Relaxed structures: AlAs0.8125Sb0.1875/InP on In0.5Al0.5As(001)

Each layer is strained to the substrate's lattice, and an alloy is one quasirandom cell.

Bulk AlAs0.8125Sb0.1875, strained in its (001) plane (AlAs0.8125Sb0.1875), relaxed in r2SCAN+rVV10:
{"group": "Pmm2", "cell": {"a": 8.31, "b": 8.31, "c": 11.28}, "sites": [["Al", "2e", 0.2354, 0, 0.8072], ["Al", "2e", 0.2469, 0, 0.315], ["Al", "2f", 0.236, 0.5, 0.3079], ["Al", "2f", 0.2374, 0.5, 0.8052], ["Al", "2g", 0, 0.2482, 0.0605], ["Al", "2g", 0, 0.249, 0.5581], ["Al", "2h", 0.5, 0.2382, 0.5689], ["Al", "2h", 0.5, 0.2501, 0.0777], ["As", "1a", 0, 0, 0.4375], ["As", "1a", 0, 0, 0.9381], ["As", "1b", 0, 0.5, 0.4383], ["As", "1b", 0, 0.5, 0.9376], ["As", "1c", 0.5, 0, 0.437], ["As", "4i", 0.2432, 0.2478, 0.1902], ["As", "4i", 0.2439, 0.248, 0.6847], ["Sb", "1c", 0.5, 0, 0.9369], ["Sb", "1d", 0.5, 0.5, 0.4373], ["Sb", "1d", 0.5, 0.5, 0.9368]]}

A superlattice of the two layers (24 Al, 20 As, 24 In, 24 P and 4 Sb atoms), relaxed in r2SCAN:
96
Lattice="8.3099 0 0 0 8.3099 0 0 0 34.6061" pbc="T T T"
Al 0 0.025 0.737
Al 0 4.13 0.737
Al 4.155 0.001 0.764
Al 4.155 4.154 0.764
As 2.065 0.022 2.112
As 6.245 0.022 2.112
As 2.065 4.133 2.112
As 6.245 4.133 2.112
Al 1.987 6.232 3.433
Al 6.323 6.232 3.433
Al 2.08 2.077 3.52
Al 6.23 2.077 3.52
As 0 2.077 4.877
As 4.155 2.077 4.925
As 0 6.232 4.881
Sb 4.155 6.232 4.925
Al 0 0.008 6.248
Al 0 4.147 6.248
Al 4.155 0.097 6.401
Al 4.155 4.058 6.401
As 2.019 0.017 7.692
As 6.291 0.017 7.692
As 2.019 4.138 7.692
As 6.291 4.138 7.692
Al 1.954 2.077 9.075
Al 6.356 2.077 9.075
Al 1.97 6.232 9.053
Al 6.34 6.232 9.053
Sb 4.155 2.077 10.541
As 0 6.232 10.545
Sb 4.155 6.232 10.538
As 0 2.077 10.552
Al 0 0.014 11.931
Al 0 4.141 11.931
Al 4.155 4.157 12.132
Al 4.155 8.308 12.132
As 2.015 0.016 13.399
As 6.295 0.016 13.399
As 2.015 4.139 13.399
As 6.295 4.139 13.399
Al 1.948 6.232 14.733
Al 6.362 6.232 14.733
Al 2.047 2.077 14.809
Al 6.263 2.077 14.809
As 4.155 2.077 16.134
As 0 2.077 16.189
As 0 6.232 16.208
Sb 4.155 6.232 16.15
In 0 0.012 17.797
In 4.155 0.085 17.844
In 0 4.143 17.797
In 4.155 4.069 17.844
P 2.065 0.021 19.3
P 6.245 0.021 19.3
P 2.065 4.134 19.3
P 6.245 4.134 19.3
In 2.058 2.077 20.804
In 6.252 2.077 20.804
In 2.081 6.232 20.762
In 6.229 6.232 20.762
P 0 6.232 22.245
P 4.155 6.232 22.249
P 0 2.077 22.295
P 4.155 2.077 22.259
In 0 4.168 23.747
In 4.155 4.157 23.737
In 0 8.297 23.747
In 4.155 8.308 23.737
P 2.08 4.159 25.222
P 6.23 4.159 25.222
P 2.08 8.306 25.222
P 6.23 8.306 25.222
In 2.077 2.077 26.7
In 6.232 2.077 26.7
In 2.079 6.232 26.705
In 6.231 6.232 26.705
P 0 2.077 28.183
P 4.155 2.077 28.182
P 0 6.232 28.184
P 4.155 6.232 28.182
In 0 0 29.664
In 0 4.155 29.664
In 4.155 4.158 29.66
In 4.155 8.307 29.66
P 2.08 4.159 31.142
P 6.23 4.159 31.142
P 2.08 8.305 31.142
P 6.23 8.305 31.142
In 2.089 2.077 32.611
In 6.221 2.077 32.611
In 2.078 6.232 32.629
In 6.232 6.232 32.629
P 0 2.077 34.085
P 4.155 2.077 34.126
P 0 6.232 34.133
P 4.155 6.232 34.134
